Relaxed structures from a DFT study of an O vacancy near the interface of amorphous HfO2 on amorphous Al2O3

They can include metastable forms and reference structures, such as a clean host or a free molecule. Learned potentials proposed many of the starting structures, and made any amorphous part.

A periodic cell (Al52Hf40O157, charge -2), relaxed in r2SCAN:
249
Lattice="11 0 0 0 11 0 0 0 23.3476" pbc="T T T"
Al 1.378 1.492 0.003
Al 7.762 5.667 0.032
Al 3.376 7.138 0.082
O 0.772 4.508 0.158
Hf 0.039 6.582 0.209
Hf 4.673 2.06 0.418
O 7.377 7.308 0.47
Hf 1.467 9.589 0.492
O 9.701 3.043 0.554
O 3.76 5.419 0.653
Hf 8.184 1.832 0.823
Hf 4.576 9.886 0.96
Hf 8.151 8.96 1.087
O 1.798 7.612 1.155
O 10.152 8.267 1.186
O 4.433 7.849 1.397
O 8.668 0.025 1.506
O 7.349 4.942 1.629
O 1.034 1.907 1.734
O 6.402 9.793 1.83
O 4.382 0.769 1.941
O 4.989 3.452 1.922
O 10.116 5.604 2.016
Hf 0.106 3.715 2.144
Hf 5.128 5.48 2.214
O 1.035 9.793 2.54
O 7.012 1.747 2.62
Hf 2.479 0.453 2.81
O 1.657 4.505 2.967
Hf 2.82 8.227 2.982
Hf 10.655 8.295 3.188
O 8.493 9.04 3.192
Hf 8.454 5.26 3.292
O 3.788 6.503 3.385
Hf 7.404 10.892 3.38
O 9.556 3.47 3.537
O 6.6 6.443 3.532
O 1.191 7.141 3.658
Hf 5.349 2.619 3.776
O 3.563 9.891 3.878
O 3.542 1.867 4.066
O 4.635 4.492 4.182
O 9.401 6.951 4.202
O 7.12 3.974 4.404
O 8.99 0.575 4.497
O 1.267 0.895 4.452
Hf 2.435 5.414 4.51
Hf 7.423 7.968 4.72
O 6.348 9.766 4.689
O 10.783 9.148 5.009
Hf 8.445 2.521 5.085
O 6.51 1.52 5.181
Hf 10.783 0.112 5.493
O 1.869 3.647 5.49
O 3.004 7.952 5.52
Hf 5.732 5.632 5.595
O 7.715 6.157 5.838
O 5.642 7.629 5.775
Hf 4.438 9.353 5.797
Hf 2.571 1.718 5.98
O 1.189 6.103 6.005
O 4.074 0.327 6.13
O 10.287 2.102 6.197
O 9.978 5.111 6.169
Hf 10.393 7.236 6.151
O 8.547 8.662 6.206
O 3.837 5.56 6.571
O 4.352 2.853 6.657
O 1.393 0.073 6.848
O 8.103 3.184 6.938
Hf 0.635 4.214 6.996
Hf 5.6 1.265 7.194
Hf 2.587 7.135 7.37
O 0.799 8.24 7.37
O 9.868 10.667 7.421
O 6.269 5.054 7.5
Hf 8.371 5.126 7.537
O 5.822 10.122 7.537
O 7.668 0.86 7.633
Hf 7.851 9.874 7.581
O 1.657 2.522 7.782
O 9.487 6.973 7.908
O 3.627 8.839 7.854
Hf 9.399 1.835 8.103
Hf 4.601 4.207 8.233
O 1.547 5.462 8.322
O 10.081 3.845 8.441
Hf 0.63 9.99 8.378
O 3.89 0.902 8.681
O 5.831 2.61 8.764
O 4.088 6.017 9.266
O 10.99 0.902 9.361
O 8.335 9.278 9.366
Hf 4.269 10.008 9.404
Hf 2.202 1.735 9.595
O 3.221 3.578 9.641
O 8.356 5.508 9.582
O 2.114 10.427 9.755
Hf 9.413 7.404 9.901
O 10.954 8.761 9.945
O 8.827 2.242 10.006
O 5.757 8.533 9.999
O 2.184 7.404 10.082
Hf 2.186 5.346 10.217
O 5.904 0.08 10.303
O 0.817 3.861 10.541
Hf 9.58 4.106 10.525
Hf 5.498 2.092 10.724
O 5.555 4.073 10.917
Hf 4.507 7.199 10.865
O 10.51 6.105 11.029
Hf 7.196 9.694 11.051
O 3.678 1.541 11.237
O 3.658 9.057 11.249
Hf 10.192 0.888 11.289
Hf 1.539 8.94 11.371
O 8.359 7.954 11.512
O 1.268 1.498 11.581
O 8.27 0.289 11.755
O 3.212 5.97 12.01
O 6.128 6.578 12.039
O 10.172 2.748 12.107
O 8.253 4.498 12.068
Al 6.514 4.837 12.082
O 10.958 10.161 12.104
Al 0.879 3.24 12.206
O 6.437 2.049 12.603
Al 2.718 1.236 12.714
Al 10.74 6.322 12.787
O 1.108 7.494 12.877
Al 7.465 7.404 12.974
O 6.787 9.157 12.996
O 0.615 4.809 13.117
O 2.108 10.465 13.193
Al 8.084 1.355 13.284
O 2.227 2.939 13.36
O 9.055 6.403 13.587
Al 2.727 6.617 13.62
O 4.202 0.663 13.658
O 9.797 0.751 13.678
O 6.58 4.624 13.864
Al 0.315 10.681 13.855
Al 8.366 4.563 13.959
O 3.536 8.207 13.994
Al 5.603 1.577 14.111
Al 3.554 10.027 14.244
O 8.606 2.822 14.274
O 6.995 0.514 14.511
O 4.358 5.882 14.494
Al 1.51 4.08 14.675
O 6.74 7.322 14.731
Al 6.82 9.753 14.667
O 0.856 1.196 14.869
Al 10.195 2.114 14.891
Al 4.891 7.546 15.016
Al 5.37 4.619 15.116
O 1.942 5.825 15.075
O 10.824 9.629 15.201
O 5.206 2.815 15.34
O 10.82 3.792 15.332
O 5.171 9.511 15.302
O 8.23 9.179 15.583
O 8.42 5.194 15.782
Al 8.217 7.281 15.845
O 3.025 10.754 15.777
Al 2.183 1.31 16.027
O 2.386 3.173 15.99
O 9.992 7.058 16.195
O 9.645 1.198 16.308
Al 9.343 10.397 16.329
Al 10.23 5.149 16.428
Al 0.068 8.434 16.485
O 4.332 7.375 16.689
Al 2.241 6.205 16.813
O 5.853 4.87 16.864
Al 4.36 10.255 16.976
Al 5.486 2.377 17.104
O 1.622 7.874 17.149
O 5.248 0.717 17.255
O 7.233 2.798 17.325
Al 7.638 4.593 17.299
O 0.709 5.442 17.35
O 7.382 7.162 17.463
Al 8.51 1.62 17.555
O 10.368 9.677 17.621
O 8.028 10.936 17.588
O 2.47 1.508 17.738
Al 2.534 3.347 17.785
Al 5.643 7.607 17.812
O 9.56 4.283 17.89
O 3.194 5.152 17.886
O 5.59 9.329 18.049
O 2.98 10.014 18.189
O 4.405 3.138 18.381
Al 4.909 4.95 18.443
Al 2.143 8.6 18.684
Al 6.981 10.162 18.729
O 1.165 3.494 18.962
Al 0.137 4.998 19.029
O 7.609 5.069 19.031
O 9.143 2.008 19.123
Al 2.718 0.467 19.232
O 5.342 6.553 19.163
Al 8.055 6.902 19.217
Al 10.728 10.324 19.24
O 9.794 6.691 19.338
O 7.83 8.809 19.508
O 0.898 0.571 19.571
Al 8.809 3.79 19.576
O 0.679 8.898 19.652
O 3.085 7.866 19.948
O 1.169 6.17 19.952
O 6.782 0.385 20.071
Al 1.021 2.255 20.228
O 2.775 1.959 20.268
O 5.345 4.401 20.255
Al 3.986 3.181 20.407
Al 10.989 7.43 20.359
O 9.521 10.773 20.413
Al 8.32 1.247 20.546
O 10.254 4.178 20.543
O 3.829 10.603 20.489
O 7.815 2.99 20.836
Al 2.716 6.271 20.819
O 7.33 6.923 20.931
Al 5.773 6.05 20.975
Al 4.045 8.841 21.108
Al 5.343 0.235 21.184
O 3.006 4.493 21.181
Al 7.368 8.65 21.225
O 5.079 2.173 21.401
O 5.749 9.293 21.384
Al 6.384 3.431 21.662
O 4.373 6.921 21.741
O 0.504 2.383 21.941
O 10.83 7.833 22.035
Al 9.651 10.639 22.167
O 8.596 1.045 22.322
Al 10.39 3.847 22.375
O 6.443 5.048 22.369
O 8.43 9.384 22.438
O 1.997 6.356 22.464
O 3.213 8.994 22.739
O 9.428 5.424 22.768
O 0.195 10.892 22.939
O 5.239 0.236 22.951
Al 2.533 4.542 22.962
O 6.589 2.631 23.296
O 2.87 2.772 23.263

A periodic cell (Al52Hf40O157, charge -1, net moment 1 μB), relaxed in r2SCAN:
249
Lattice="11 0 0 0 11 0 0 0 23.3476" pbc="T T T"
Al 7.759 5.666 0.035
O 0.772 4.492 0.146
Al 3.377 7.144 0.101
Hf 0.048 6.569 0.208
Hf 4.686 2.094 0.392
O 9.72 3.027 0.542
O 7.374 7.3 0.503
Hf 1.421 9.536 0.511
O 3.768 5.418 0.66
Hf 8.193 1.823 0.82
Hf 4.547 9.929 1.029
Hf 8.15 8.962 1.078
O 1.788 7.592 1.181
O 10.175 8.287 1.178
O 4.382 7.893 1.444
O 8.695 0.023 1.515
O 7.366 4.922 1.629
O 1.058 1.845 1.709
O 6.407 9.824 1.804
O 4.327 0.845 1.927
O 5.002 3.455 1.915
O 10.135 5.582 2.022
Hf 0.084 3.706 2.134
Hf 5.135 5.458 2.224
O 6.997 1.722 2.603
O 1.069 9.772 2.565
Hf 2.438 0.527 2.863
O 1.665 4.434 2.954
Hf 2.806 8.176 3.07
Hf 10.634 8.274 3.191
O 8.488 9.02 3.178
Hf 8.443 5.239 3.301
O 3.766 6.452 3.392
Hf 7.423 10.885 3.375
O 9.555 3.447 3.531
O 6.588 6.422 3.527
O 1.157 7.101 3.66
O 3.658 9.912 3.682
Hf 5.347 2.588 3.761
O 3.519 1.879 4.086
O 4.635 4.455 4.19
O 9.39 6.937 4.196
O 7.119 3.953 4.389
O 8.991 0.566 4.5
O 1.256 0.904 4.481
Hf 2.428 5.335 4.508
Hf 7.42 7.949 4.715
O 6.354 9.755 4.669
O 10.774 9.142 4.997
Hf 8.44 2.509 5.099
O 6.503 1.515 5.178
O 2.989 8.054 5.41
Hf 10.768 0.1 5.52
O 1.849 3.619 5.508
Hf 5.722 5.614 5.598
O 7.71 6.137 5.823
O 5.635 7.617 5.759
Hf 4.479 9.371 5.771
Hf 2.568 1.715 6.041
O 1.207 6.102 5.985
O 4.08 0.322 6.079
O 10.269 2.086 6.204
O 9.987 5.116 6.174
Hf 10.395 7.233 6.15
O 8.54 8.654 6.196
O 3.823 5.589 6.538
O 4.337 2.854 6.702
O 1.389 0.067 6.861
O 8.093 3.186 6.941
Hf 0.633 4.224 7.023
Hf 5.597 1.256 7.199
Hf 2.588 7.137 7.329
O 0.807 8.241 7.35
O 9.864 10.649 7.423
O 6.267 5.057 7.503
Hf 8.371 5.128 7.539
O 5.823 10.115 7.502
O 7.668 0.853 7.625
Hf 7.854 9.864 7.581
O 1.628 2.521 7.799
O 3.644 8.824 7.806
O 9.485 6.98 7.903
Hf 9.393 1.833 8.117
Hf 4.635 4.189 8.295
O 1.544 5.497 8.316
O 10.074 3.845 8.44
Hf 0.623 9.978 8.396
O 3.863 0.876 8.627
O 5.836 2.578 8.782
O 4.094 6.008 9.272
O 10.976 0.888 9.365
O 8.337 9.28 9.368
Hf 4.261 9.991 9.385
Hf 2.207 1.725 9.598
O 3.195 3.58 9.636
O 8.356 5.512 9.578
O 2.117 10.419 9.749
Hf 9.408 7.401 9.905
O 10.959 8.75 9.948
O 8.815 2.247 10.01
O 5.754 8.528 9.979
O 2.206 7.418 10.08
Hf 2.184 5.359 10.218
O 5.899 0.069 10.266
O 0.806 3.879 10.54
Hf 9.579 4.11 10.534
Hf 5.544 2.067 10.757
O 5.57 4.066 10.877
Hf 4.505 7.203 10.866
O 10.505 6.11 11.033
Hf 7.19 9.688 11.049
O 3.703 1.538 11.219
O 3.667 9.069 11.247
Hf 10.188 0.886 11.299
Hf 1.547 8.942 11.384
O 8.351 7.955 11.509
O 1.283 1.504 11.565
O 8.257 0.292 11.755
O 3.21 5.968 12.007
O 6.125 6.574 12.033
O 10.18 2.748 12.105
O 8.246 4.493 12.065
Al 6.507 4.833 12.071
O 10.966 10.165 12.104
Al 0.886 3.246 12.2
O 6.445 2.057 12.625
Al 2.733 1.241 12.704
Al 10.74 6.323 12.792
O 1.11 7.495 12.873
Al 7.462 7.401 12.974
O 6.78 9.156 12.992
O 0.618 4.811 13.117
O 2.115 10.471 13.189
Al 8.089 1.352 13.299
O 2.236 2.941 13.352
O 4.213 0.665 13.648
O 9.05 6.401 13.581
Al 2.732 6.617 13.622
O 9.803 0.754 13.673
O 6.572 4.62 13.856
Al 0.323 10.686 13.86
Al 8.359 4.564 13.959
O 3.538 8.21 13.991
Al 5.607 1.573 14.132
Al 3.56 10.031 14.244
O 8.611 2.824 14.276
O 7 0.508 14.519
O 4.358 5.883 14.495
Al 1.513 4.085 14.672
O 6.739 7.327 14.732
Al 6.821 9.745 14.668
O 0.86 1.202 14.868
Al 10.202 2.12 14.893
Al 4.89 7.547 15.019
Al 5.369 4.618 15.119
O 1.942 5.831 15.075
O 10.828 9.632 15.2
O 10.825 3.796 15.334
O 5.171 9.514 15.306
O 5.21 2.813 15.355
O 8.231 9.179 15.586
O 8.417 5.198 15.78
Al 8.217 7.284 15.849
O 3.037 10.77 15.775
Al 2.187 1.32 16.027
O 2.392 3.18 15.986
O 9.992 7.061 16.191
O 9.648 1.2 16.305
Al 9.343 10.399 16.329
Al 10.234 5.156 16.425
Al 0.072 8.435 16.484
O 4.33 7.371 16.692
Al 2.248 6.215 16.812
O 5.852 4.872 16.869
Al 4.365 10.264 16.978
Al 5.493 2.381 17.121
O 1.627 7.883 17.153
O 5.259 0.72 17.279
O 7.239 2.807 17.34
Al 7.639 4.607 17.303
O 0.711 5.457 17.352
O 7.381 7.159 17.467
Al 8.518 1.628 17.555
O 10.366 9.674 17.619
O 8.034 10.945 17.594
O 2.476 1.52 17.739
Al 2.534 3.36 17.779
Al 5.641 7.608 17.816
O 9.561 4.298 17.892
O 3.196 5.156 17.887
O 5.587 9.33 18.049
O 2.986 10.021 18.192
O 4.406 3.144 18.396
Al 4.909 4.957 18.446
Al 2.151 8.607 18.688
Al 6.972 10.176 18.723
O 1.163 3.509 18.955
Al 0.137 5.017 19.027
O 7.611 5.078 19.041
O 9.155 2.013 19.126
Al 2.721 0.473 19.23
O 5.336 6.558 19.174
Al 8.056 6.911 19.223
Al 10.73 10.325 19.229
O 9.795 6.713 19.354
O 7.819 8.82 19.506
O 0.897 0.575 19.556
Al 8.812 3.797 19.57
O 0.686 8.91 19.656
O 1.17 6.178 19.965
O 3.085 7.876 19.967
O 6.782 0.388 20.086
Al 1.014 2.258 20.195
O 2.767 1.964 20.276
O 5.355 4.402 20.264
Al 3.988 3.183 20.398
Al 10.999 7.446 20.367
O 9.531 10.774 20.413
Al 8.329 1.247 20.546
O 10.25 4.204 20.537
O 3.819 10.607 20.505
O 7.835 2.992 20.846
Al 2.718 6.279 20.828
O 7.327 6.935 20.944
Al 5.771 6.061 20.982
Al 4.036 8.851 21.135
Al 5.338 0.23 21.193
O 3.017 4.499 21.187
Al 7.363 8.666 21.218
O 5.078 2.178 21.412
O 5.746 9.308 21.404
Al 6.391 3.441 21.646
O 4.375 6.937 21.764
O 0.472 2.388 21.905
O 10.87 7.856 22.054
Al 9.67 10.634 22.16
O 8.608 1.032 22.328
Al 10.376 3.859 22.352
O 6.44 5.051 22.377
O 8.448 9.376 22.434
O 2.001 6.352 22.48
O 9.429 5.432 22.775
O 3.191 9.004 22.772
O 0.235 10.905 22.931
O 5.169 0.229 22.969
Al 2.536 4.54 22.959
O 2.846 2.74 23.243
Al 1.322 1.535 23.296
O 6.607 2.627 23.283

A periodic cell (Al52Hf40O157, charge +1, net moment 1 μB), relaxed in r2SCAN:
249
Lattice="11 0 0 0 11 0 0 0 23.3476" pbc="T T T"
O 0.824 4.456 0.106
Hf 0.09 6.498 0.238
Hf 1.127 9.449 0.249
Hf 4.787 2.398 0.496
O 9.782 3.03 0.524
O 3.783 5.433 0.481
O 7.129 7.234 0.628
Hf 4.763 9.746 0.624
Hf 8.254 1.815 0.808
O 1.789 7.579 1.096
Hf 8.136 8.89 1.127
O 4.499 7.733 1.202
O 10.083 8.136 1.168
O 7.583 4.954 1.528
O 8.65 10.954 1.479
O 1.247 1.946 1.654
Hf 5.431 5.862 1.827
O 6.36 9.786 1.784
O 3.272 9.993 1.896
O 5.176 3.834 1.966
O 10.299 5.594 1.996
O 4.319 1.355 2.055
Hf 0.149 3.743 2.164
O 0.824 9.887 2.271
O 7.041 1.739 2.558
Hf 2.433 0.731 2.813
Hf 2.979 8.082 2.874
O 1.71 4.438 3.026
Hf 10.751 8.345 3.166
O 8.498 9.04 3.185
Hf 8.491 5.251 3.272
O 3.972 6.387 3.305
O 6.695 6.481 3.425
Hf 7.449 10.913 3.367
O 9.608 3.459 3.51
Hf 5.299 2.668 3.681
O 1.353 7.249 3.683
O 3.517 1.833 4.214
O 9.474 6.94 4.162
O 7.161 4.008 4.318
O 1.266 0.909 4.428
O 8.994 0.607 4.482
O 3.368 9.142 4.487
O 4.519 4.286 4.597
Hf 2.599 5.265 4.583
Hf 7.475 7.945 4.716
O 6.439 9.816 4.752
O 10.806 9.177 4.966
O 6.474 1.626 5.147
Hf 8.418 2.555 5.078
Hf 10.797 0.135 5.484
O 1.94 3.582 5.574
Hf 5.684 5.606 5.657
O 5.683 7.637 5.707
O 7.7 6.136 5.823
Hf 4.642 9.374 5.949
O 1.254 6.08 6.024
O 4.212 0.338 6.121
O 9.985 5.077 6.125
Hf 10.452 7.186 6.108
Hf 2.655 1.693 6.152
O 10.301 2.126 6.195
O 8.61 8.613 6.205
O 3.756 6.032 6.366
O 1.431 0.048 6.826
O 8.064 3.184 6.937
O 4.356 2.861 7.035
Hf 0.603 4.138 6.982
Hf 5.687 1.284 7.195
O 0.878 8.225 7.304
O 9.912 10.638 7.392
O 7.748 0.827 7.501
O 6.214 5.043 7.528
Hf 8.376 5.119 7.512
Hf 7.93 9.841 7.567
Hf 2.491 6.978 7.669
O 3.651 8.739 7.723
O 5.888 10.127 7.652
O 1.585 2.459 7.841
O 9.561 6.917 7.88
Hf 9.435 1.808 8.1
O 10.05 3.819 8.427
O 1.481 5.325 8.379
Hf 0.645 9.958 8.36
O 3.86 0.803 8.663
Hf 4.893 4.029 8.695
O 6.025 2.348 8.956
O 4.109 5.91 9.286
O 10.99 0.822 9.368
O 8.384 9.249 9.361
Hf 4.271 9.917 9.366
Hf 2.211 1.673 9.616
O 8.348 5.477 9.56
O 3.163 3.536 9.684
O 2.127 10.342 9.735
O 2.194 7.323 9.878
Hf 9.428 7.335 9.876
O 10.979 8.698 9.909
O 8.85 2.174 10
O 5.789 8.437 9.967
Hf 2.151 5.243 10.278
O 5.827 10.919 10.408
Hf 9.573 4.046 10.524
O 0.772 3.78 10.552
O 5.603 3.97 10.808
Hf 5.62 1.861 10.895
Hf 4.554 7.126 10.857
O 10.535 6.045 11.001
Hf 7.232 9.592 11.054
O 3.72 1.526 11.234
O 3.64 8.94 11.197
Hf 10.185 0.831 11.296
Hf 1.522 8.885 11.335
O 8.369 7.863 11.492
O 1.286 1.435 11.579
O 8.233 0.256 11.762
O 3.198 5.954 11.978
O 6.141 6.475 12.026
O 10.161 2.684 12.116
O 8.242 4.417 12.057
Al 6.508 4.73 12.073
O 10.988 10.104 12.094
Al 0.869 3.162 12.22
Al 2.751 1.197 12.71
O 6.489 2.065 12.71
Al 10.743 6.264 12.767
O 1.116 7.442 12.813
Al 7.486 7.31 12.97
O 6.818 9.071 12.989
O 0.64 4.763 13.092
O 2.138 10.442 13.207
Al 8.129 1.302 13.336
O 2.242 2.891 13.355
O 4.281 0.61 13.591
O 9.065 6.32 13.561
Al 2.733 6.595 13.6
O 9.829 0.706 13.674
O 6.575 4.545 13.864
Al 0.345 10.644 13.863
Al 8.368 4.508 13.976
O 3.556 8.171 13.973
Al 5.638 1.511 14.186
Al 3.601 9.999 14.232
O 8.634 2.776 14.308
O 7.027 0.439 14.537
O 4.371 5.814 14.464
Al 1.527 4.077 14.659
O 6.751 7.273 14.731
Al 6.834 9.671 14.661
O 0.871 1.171 14.887
Al 10.227 2.081 14.915
O 1.952 5.826 15.048
Al 4.896 7.482 14.995
Al 5.375 4.555 15.133
O 10.826 9.598 15.19
O 10.845 3.773 15.334
O 5.178 9.473 15.293
O 5.239 2.725 15.429
O 8.228 9.14 15.614
O 3.137 10.849 15.744
O 8.433 5.161 15.793
Al 8.215 7.259 15.875
Al 2.21 1.345 16.013
O 2.426 3.194 15.965
O 9.991 7.03 16.191
O 9.655 1.165 16.324
Al 10.268 5.151 16.416
Al 9.322 10.369 16.358
Al 0.063 8.408 16.467
O 4.293 7.275 16.658
Al 2.324 6.237 16.78
O 5.871 4.847 16.87
Al 4.355 10.287 16.98
O 1.633 7.887 17.105
Al 5.55 2.338 17.196
Al 7.654 4.635 17.331
O 0.768 5.453 17.32
O 7.284 2.812 17.407
O 5.38 0.656 17.491
O 7.361 7.144 17.468
Al 8.554 1.609 17.592
O 10.365 9.638 17.617
O 2.54 1.538 17.72
O 8.036 10.934 17.652
Al 2.568 3.376 17.751
Al 5.613 7.586 17.779
O 9.627 4.349 17.933
O 3.217 5.154 17.905
O 5.485 9.288 17.985
O 2.944 10.053 18.144
O 4.431 3.137 18.406
Al 4.935 4.954 18.438
Al 2.122 8.631 18.626
Al 6.763 10.302 18.67
O 1.206 3.488 18.93
Al 0.208 4.975 18.985
O 7.652 5.107 19.072
Al 2.721 0.479 19.205
O 9.204 2.002 19.159
O 5.369 6.554 19.156
Al 10.724 10.324 19.209
Al 7.955 6.988 19.274
O 0.884 0.593 19.502
O 9.658 7.014 19.52
O 7.455 8.859 19.538
Al 8.857 3.817 19.576
O 0.734 8.966 19.672
O 3.102 7.882 19.848
O 1.098 6.251 19.897
O 6.745 0.395 20.184
Al 1.032 2.241 20.161
O 5.401 4.409 20.239
O 2.788 1.94 20.287
Al 4 3.193 20.343
Al 10.998 7.55 20.426
O 3.902 10.602 20.435
O 9.497 10.674 20.402
O 10.292 4.268 20.515
Al 8.357 1.218 20.567
Al 2.692 6.291 20.679
O 7.924 3.004 20.885
O 2.998 4.527 21.03
Al 5.729 6.049 20.966
O 7.259 6.951 21.052
Al 3.968 8.866 21.072
Al 5.261 0.415 21.252
Al 7.164 8.694 21.253
O 5.114 2.26 21.369
Al 6.44 3.465 21.603
O 4.321 6.925 21.648
O 5.596 9.315 21.806
O 0.463 2.421 21.851
Al 9.573 10.442 22.144
O 0.064 8.076 22.154
O 8.68 0.96 22.335
Al 10.385 3.87 22.314
O 1.939 6.324 22.344
O 6.389 5.051 22.413
O 8.307 9.262 22.463
O 9.476 5.511 22.71
O 3.085 8.905 22.668
Al 2.563 4.604 22.817
O 1.715 0.173 23.011
O 5.051 0.474 23.03
O 2.961 2.87 23.138
Al 1.495 1.851 23.202
O 6.715 2.652 23.246
Al 7.794 5.733 23.268
Al 3.313 7.115 23.276

A periodic cell (Al52Hf40O157), relaxed in r2SCAN:
249
Lattice="11 0 0 0 11 0 0 0 23.3476" pbc="T T T"
Al 3.305 7.257 0
O 0.773 4.573 0.122
Hf 10.989 6.625 0.152
Hf 4.784 2.288 0.44
Hf 1.371 9.776 0.517
O 9.749 3.001 0.561
O 3.732 5.555 0.558
O 7.062 7.221 0.627
Hf 8.217 1.795 0.774
Hf 4.646 10.011 0.936
O 1.698 7.745 1.134
Hf 8.053 8.902 1.124
O 9.947 8.132 1.197
O 4.45 7.857 1.322
O 8.562 10.942 1.468
O 7.443 4.958 1.601
O 1.165 2.075 1.7
Hf 5.385 5.86 1.829
O 4.373 1.026 1.911
O 5.062 3.745 1.94
O 6.31 9.774 1.947
O 10.137 5.618 2.007
Hf 0.084 3.837 2.153
O 3.075 9.93 2.175
O 0.64 10.098 2.385
O 7.034 1.755 2.556
Hf 2.361 0.823 2.778
Hf 2.929 7.992 2.983
O 1.64 4.513 3.065
Hf 10.672 8.42 3.132
O 8.482 9.075 3.211
Hf 8.463 5.288 3.305
O 3.947 6.305 3.333
Hf 7.434 10.936 3.414
O 9.579 3.502 3.546
O 6.64 6.504 3.481
Hf 5.378 2.704 3.689
O 1.227 7.288 3.707
O 3.582 1.847 4.113
O 9.456 6.985 4.177
O 7.119 3.983 4.34
O 9.038 0.622 4.469
O 1.327 0.942 4.488
O 4.546 4.266 4.63
Hf 2.633 5.187 4.619
Hf 7.504 7.952 4.742
O 3.373 8.885 4.672
O 6.478 9.814 4.845
O 10.786 9.183 5
O 6.529 1.572 5.127
Hf 8.457 2.556 5.075
Hf 10.821 0.126 5.479
O 1.961 3.532 5.576
Hf 5.73 5.601 5.652
O 7.758 6.075 5.77
O 5.769 7.625 5.838
O 1.318 6.053 6.037
Hf 4.683 9.333 6.018
O 4.239 0.317 6.089
Hf 2.679 1.655 6.123
O 10.044 5.063 6.103
Hf 10.528 7.185 6.071
O 10.329 2.123 6.201
O 8.632 8.57 6.254
O 3.808 5.985 6.411
O 1.459 0.026 6.831
O 8.098 3.182 6.933
O 4.392 2.847 7.009
Hf 0.635 4.123 6.991
Hf 5.708 1.271 7.186
O 0.935 8.216 7.299
O 9.93 10.636 7.386
O 7.77 0.828 7.488
O 6.269 5.038 7.526
Hf 8.43 5.117 7.489
Hf 7.941 9.839 7.559
Hf 2.543 6.957 7.683
O 5.9 10.146 7.706
O 1.623 2.434 7.829
O 3.69 8.722 7.786
O 9.642 6.889 7.864
Hf 9.457 1.798 8.092
O 10.082 3.813 8.421
O 1.504 5.317 8.392
Hf 0.663 9.941 8.354
O 3.876 0.808 8.667
Hf 4.916 4.03 8.657
O 6.04 2.346 8.941
O 4.123 5.902 9.278
O 8.4 9.238 9.348
O 0.004 0.817 9.365
Hf 4.284 9.934 9.397
O 8.372 5.48 9.539
Hf 2.214 1.664 9.617
O 3.197 3.516 9.679
O 2.134 10.345 9.737
O 2.237 7.309 9.91
Hf 9.447 7.327 9.855
O 0.004 8.678 9.902
O 8.872 2.175 9.991
O 5.793 8.445 9.983
Hf 2.182 5.219 10.285
O 5.838 10.929 10.433
O 0.797 3.76 10.543
Hf 9.586 4.049 10.513
O 5.612 3.977 10.783
Hf 4.536 7.137 10.85
Hf 5.595 1.874 10.883
O 10.543 6.032 10.991
Hf 7.246 9.588 11.047
O 3.644 8.955 11.216
Hf 10.184 0.841 11.292
O 3.708 1.499 11.252
Hf 1.527 8.889 11.349
O 8.382 7.858 11.48
O 1.277 1.43 11.589
O 8.233 0.263 11.745
O 8.238 4.411 12.028
Al 6.509 4.746 12.042
O 3.213 5.937 11.987
O 6.141 6.487 12.002
O 10.167 2.697 12.114
O 10.969 10.098 12.081
Al 0.875 3.163 12.219
Al 2.732 1.19 12.729
O 6.451 2.049 12.7
Al 10.747 6.258 12.756
O 1.114 7.438 12.809
Al 7.485 7.312 12.957
O 6.829 9.075 12.979
O 0.654 4.766 13.079
O 2.117 10.421 13.187
Al 8.1 1.296 13.319
O 2.243 2.893 13.355
O 9.065 6.307 13.538
Al 2.737 6.58 13.609
O 4.229 0.613 13.653
O 9.811 0.703 13.655
O 6.57 4.572 13.829
Al 8.359 4.508 13.947
Al 0.326 10.637 13.85
O 3.53 8.169 13.974
Al 5.609 1.511 14.2
O 8.611 2.773 14.28
Al 3.559 9.984 14.251
O 7.009 0.439 14.519
O 4.36 5.844 14.462
Al 1.519 4.061 14.666
O 6.739 7.273 14.713
Al 6.817 9.675 14.655
O 0.858 1.165 14.861
Al 10.208 2.081 14.887
Al 4.882 7.508 15.002
Al 5.371 4.587 15.103
O 1.942 5.813 15.054
O 10.809 9.592 15.18
O 10.819 3.773 15.3
O 5.162 9.463 15.283
O 5.202 2.788 15.362
O 8.217 9.134 15.594
O 8.403 5.161 15.766
O 3.024 10.749 15.769
Al 8.189 7.257 15.865
Al 2.174 1.303 16.033
O 2.387 3.16 15.979
O 9.965 7.033 16.173
O 9.636 1.167 16.295
Al 9.316 10.37 16.324
Al 10.224 5.135 16.399
Al 0.041 8.408 16.473
O 4.29 7.327 16.668
Al 2.259 6.22 16.795
O 5.839 4.845 16.854
Al 4.315 10.273 16.993
Al 5.48 2.378 17.133
O 1.605 7.881 17.137
O 5.254 0.71 17.242
O 7.231 2.784 17.327
Al 7.626 4.577 17.288
O 0.711 5.442 17.306
Al 8.504 1.601 17.542
O 7.324 7.141 17.451
O 10.351 9.663 17.606
O 8.004 10.921 17.581
O 2.466 1.519 17.742
Al 2.526 3.358 17.773
Al 5.591 7.608 17.8
O 9.566 4.282 17.882
O 3.187 5.147 17.879
O 5.517 9.327 18.034
O 2.931 10.053 18.205
O 4.401 3.139 18.407
Al 4.902 4.953 18.436
Al 2.082 8.636 18.669
Al 6.905 10.186 18.7
O 1.153 3.506 18.933
Al 0.13 5 18.978
O 7.588 5.051 19.02
O 9.138 1.996 19.111
O 5.308 6.564 19.163
Al 7.98 6.884 19.211
Al 10.687 10.341 19.223
Al 2.671 0.505 19.253
O 9.72 6.698 19.285
O 7.675 8.782 19.492
O 0.84 0.606 19.575
Al 8.818 3.785 19.556
O 0.628 8.917 19.655
O 1.121 6.212 19.888
O 3.046 7.939 19.935
O 6.719 0.411 20.051
Al 0.971 2.296 20.218
O 2.732 2.004 20.292
O 5.342 4.429 20.263
Al 10.906 7.437 20.3
O 9.399 10.702 20.342
Al 3.953 3.225 20.413
Al 8.282 1.241 20.513
O 10.273 4.151 20.533
O 3.803 10.675 20.51
O 7.823 3.002 20.825
Al 2.657 6.346 20.756
Al 5.686 6.085 20.986
O 7.274 6.903 20.974
O 2.981 4.586 21.133
Al 3.98 8.925 21.113
Al 5.318 0.312 21.213
Al 7.24 8.642 21.198
O 5.066 2.245 21.426
O 5.675 9.362 21.471
Al 6.39 3.49 21.616
O 4.322 7.02 21.716
O 0.532 2.402 21.962
O 10.629 7.766 21.966
Al 9.498 10.496 22.083
O 8.551 0.978 22.282
Al 10.392 3.847 22.377
O 6.329 5.084 22.426
O 1.934 6.476 22.403
O 8.275 9.284 22.471
O 9.385 5.403 22.755
O 3.193 9.11 22.787
O 0.043 10.59 22.778
Al 2.527 4.669 22.911
O 5.319 0.385 23
O 2.958 2.929 23.233
Al 1.583 1.689 23.292
O 6.693 2.732 23.269
Al 7.746 5.685 23.333
